Relaxed structures: Immm Na2PtO2(001) on P42/nmc HfO2(100)

4 cells of Na2PtO2(001) on 3 of HfO2(100), with [100] along [011]; the film is strained by +0.2% and −3.4% in the plane and +1.2% along its normal. The learned potential PET-MAD placed the film on the substrate, for up to three pairs of terminations. DFT then relaxed up to 6 Å on each side of the interface, with the rest of the substrate held and the rest of the film rigid, and the same atoms of each slab alone.

The interface (33 Hf, 32 Na, 98 O and 16 Pt atoms), relaxed in r2SCAN+rVV10:
179
Lattice="3.5642 5.1523 0 -7.1284 5.1523 0 0 0 50.4" pbc="T T F"
O -5.347 6.063 6.514
O -1.782 6.063 6.514
O 1.782 6.063 6.514
O -1.783 3.343 6.58
O 1.781 3.343 6.58
O -1.783 8.495 6.58
Hf -0.001 2.046 6.855
Hf -3.565 7.199 6.855
Hf -0.001 7.199 6.855
Hf -5.346 4.676 8.119
Hf -1.782 4.676 8.119
Hf 1.782 4.676 8.119
O 0.001 0.693 8.367
O -3.565 3.313 8.413
O -0.001 3.313 8.413
O -3.563 5.846 8.367
O 0.001 5.846 8.367
O -3.565 8.465 8.413
O -5.348 4.135 10.18
O -1.784 4.135 10.18
O 1.78 4.135 10.18
O -1.782 1.568 10.336
Hf 0.002 2.522 10.346
O -5.346 6.72 10.336
O -1.782 6.72 10.336
Hf -3.562 7.675 10.346
Hf 0.002 7.675 10.346
O 0 1.038 12.019
O -3.564 3.615 12.019
O 0 3.614 12.019
Hf -5.346 5.152 12.019
Hf -1.782 5.152 12.019
Hf 1.782 5.152 12.019
O -3.564 6.191 12.019
O 0 6.191 12.019
O -3.564 8.767 12.019
O -1.782 1.538 13.801
Hf -3.564 2.576 13.801
Hf 0 2.576 13.801
O -5.346 4.114 13.801
O -1.782 4.114 13.801
O 1.782 4.114 13.801
O -5.346 6.69 13.801
O -1.782 6.69 13.801
Hf -3.564 7.728 13.801
O 0 1.038 15.583
O -3.564 3.615 15.583
O 0 3.614 15.583
Hf -5.346 5.152 15.583
Hf -1.782 5.152 15.583
Hf 1.782 5.152 15.583
O -3.564 6.191 15.583
O 0 6.191 15.583
O -3.564 8.767 15.583
O -1.782 1.538 17.365
Hf -3.564 2.576 17.365
Hf 0 2.576 17.365
O -5.346 4.114 17.365
O -1.782 4.114 17.365
O 1.782 4.114 17.365
O -5.346 6.69 17.365
O -1.782 6.69 17.365
Hf -3.564 7.728 17.365
O 0 1.038 19.147
O -3.564 3.615 19.147
O 0 3.614 19.147
Hf -5.346 5.152 19.147
Hf -1.782 5.152 19.147
Hf 1.782 5.152 19.147
O -3.564 6.191 19.147
O 0 6.191 19.147
O -3.564 8.767 19.147
O -1.762 1.706 20.71
Hf -0.07 7.577 20.821
Hf -3.631 7.757 20.882
Hf -0.028 2.67 20.952
O -5.413 4.146 20.967
O 1.722 4.189 20.998
O -1.42 4.28 20.989
O -5.371 6.698 21.04
O -1.902 6.702 20.95
O -3.35 3.638 22.436
O 0.04 6.176 22.531
O -3.666 8.655 22.685
O -0.14 1.026 22.843
Hf -5.447 5.156 22.757
Hf -1.751 5.035 22.886
O -3.615 6.068 22.976
O 0.073 3.611 23.081
Hf 1.828 4.833 23.125
Hf -0.045 7.656 24.024
O -5.263 3.808 24.27
O -1.61 6.439 24.455
Hf -3.453 7.551 24.474
Hf -0.371 2.266 24.617
O 1.477 6.365 24.558
O -1.969 3.747 24.661
O -5.508 6.812 24.722
O 2.682 4.132 24.872
Na -6.259 5.12 26.094
Na -1.459 5.459 26.365
O -3.04 7.225 26.696
O -0.668 1.923 26.762
Na 2.092 3.095 26.752
O -4.366 4.361 26.847
Na -2.7 2.98 26.859
O 0.554 4.672 26.875
Pt -3.753 5.808 28.082
Pt 1.704 5.83 28.087
Pt -1.933 8.372 28.07
Pt -0.145 3.33 28.179
O -4.529 4.448 29.395
O 0.667 4.722 29.437
O -2.987 7.206 29.396
O -0.954 1.923 29.453
Na -6.318 5.81 29.733
Na -1.138 5.938 29.756
Na -4.678 8.514 29.842
Na -2.75 3.232 29.858
Na -3.739 5.85 31.146
Na -1.968 8.415 31.147
Na -0.15 3.299 31.186
Na 1.641 5.893 31.195
O -1.938 4.589 31.53
O -5.502 7.156 31.531
O -0.165 7.162 31.533
O -3.713 9.737 31.532
Pt -2.831 3.298 32.849
Pt -6.395 5.874 32.849
Pt -1.049 5.874 32.849
Pt -4.613 8.45 32.849
O -1.943 4.587 34.174
O -5.507 7.163 34.174
O -0.161 7.163 34.174
O -3.725 9.739 34.174
Na -0.161 3.299 34.526
Na -3.725 5.875 34.526
Na 1.621 5.875 34.526
Na -1.943 8.451 34.526
Na -2.833 3.298 35.904
Na -6.397 5.874 35.904
Na -1.051 5.874 35.904
Na -4.615 8.45 35.904
O -1.052 2.009 36.256
O -4.616 4.585 36.256
O 0.731 4.585 36.256
O -2.834 7.161 36.256
Pt -0.158 3.298 37.58
Pt -3.722 5.874 37.58
Pt 1.624 5.874 37.58
Pt -1.94 8.45 37.58
O -1.052 2.01 38.906
O -4.616 4.587 38.906
O 0.73 4.587 38.906
O -2.834 7.163 38.906
Na -2.833 3.299 39.28
Na -6.397 5.876 39.28
Na -1.051 5.876 39.28
Na -4.615 8.452 39.28
Na -0.164 3.296 40.63
Na -3.728 5.872 40.63
Na 1.618 5.872 40.63
Na -1.946 8.448 40.63
O -1.942 4.591 41.035
O -5.507 7.167 41.035
O -0.16 7.167 41.035
O -3.724 9.743 41.035
Pt -2.828 3.299 42.363
Pt -6.392 5.875 42.363
Pt -1.046 5.875 42.363
Pt -4.61 8.451 42.363
O -1.934 4.584 43.668
O -5.498 7.16 43.668
O -0.152 7.16 43.668
O -3.716 9.736 43.668
Na -0.162 3.282 43.874
Na -3.726 5.858 43.874
Na 1.62 5.859 43.874
Na -1.944 8.435 43.874

The strained slab of Immm Na2PtO2(001) alone (32 Na, 32 O and 16 Pt atoms), relaxed in r2SCAN+rVV10:
80
Lattice="3.5642 5.1523 0 -7.1284 5.1523 0 0 0 30.72" pbc="T T F"
Na -2.842 3.26 6.721
Na -6.401 5.844 6.726
Na -1.061 5.838 6.722
Na -4.62 8.421 6.723
O -1.035 2.008 6.91
O -4.596 4.586 6.91
O 0.747 4.585 6.91
O -2.815 7.163 6.91
Pt -0.149 3.299 8.222
Pt -3.711 5.878 8.222
Pt 1.633 5.875 8.222
Pt -1.929 8.454 8.222
O -1.045 2.014 9.553
O -4.607 4.593 9.553
O 0.737 4.591 9.553
O -2.826 7.17 9.553
Na -1.043 5.882 9.95
Na -2.825 3.304 9.951
Na -6.387 5.883 9.951
Na -4.606 8.46 9.951
Na -0.153 3.303 11.295
Na -3.715 5.882 11.295
Na 1.629 5.879 11.296
Na -1.934 8.457 11.295
O -1.933 4.593 11.674
O -5.497 7.169 11.674
O -0.152 7.169 11.674
O -3.715 9.745 11.674
Pt -2.825 3.305 12.992
Pt -6.39 5.881 12.992
Pt -1.043 5.881 12.992
Pt -4.607 8.458 12.992
O -1.937 4.594 14.317
O -5.502 7.17 14.317
O -0.155 7.17 14.317
O -3.719 9.746 14.317
Na -0.155 3.307 14.669
Na -3.719 5.883 14.669
Na 1.627 5.883 14.669
Na -1.937 8.459 14.669
Na -2.827 3.305 16.048
Na -6.391 5.882 16.048
Na -1.045 5.882 16.048
Na -4.609 8.458 16.048
O -1.046 2.016 16.399
O -4.61 4.593 16.399
O 0.736 4.593 16.399
O -2.828 7.169 16.399
Pt -0.152 3.305 17.723
Pt -3.716 5.881 17.723
Pt 1.63 5.881 17.723
Pt -1.934 8.458 17.723
O -1.046 2.018 19.049
O -4.61 4.594 19.049
O 0.736 4.594 19.049
O -2.828 7.17 19.049
Na -2.827 3.307 19.423
Na -6.391 5.883 19.423
Na -1.045 5.883 19.423
Na -4.609 8.459 19.423
Na -0.158 3.303 20.773
Na -3.722 5.879 20.773
Na 1.624 5.879 20.773
Na -1.94 8.455 20.773
O -1.937 4.598 21.178
O -5.501 7.174 21.178
O -0.155 7.174 21.178
O -3.719 9.751 21.178
Pt -2.822 3.306 22.506
Pt -6.386 5.883 22.506
Pt -1.04 5.883 22.506
Pt -4.604 8.459 22.506
O -1.928 4.591 23.811
O -5.493 7.167 23.811
O -0.146 7.167 23.811
O -3.711 9.744 23.811
Na -0.156 3.29 24.017
Na -3.72 5.866 24.017
Na 1.626 5.866 24.017
Na -1.938 8.442 24.017
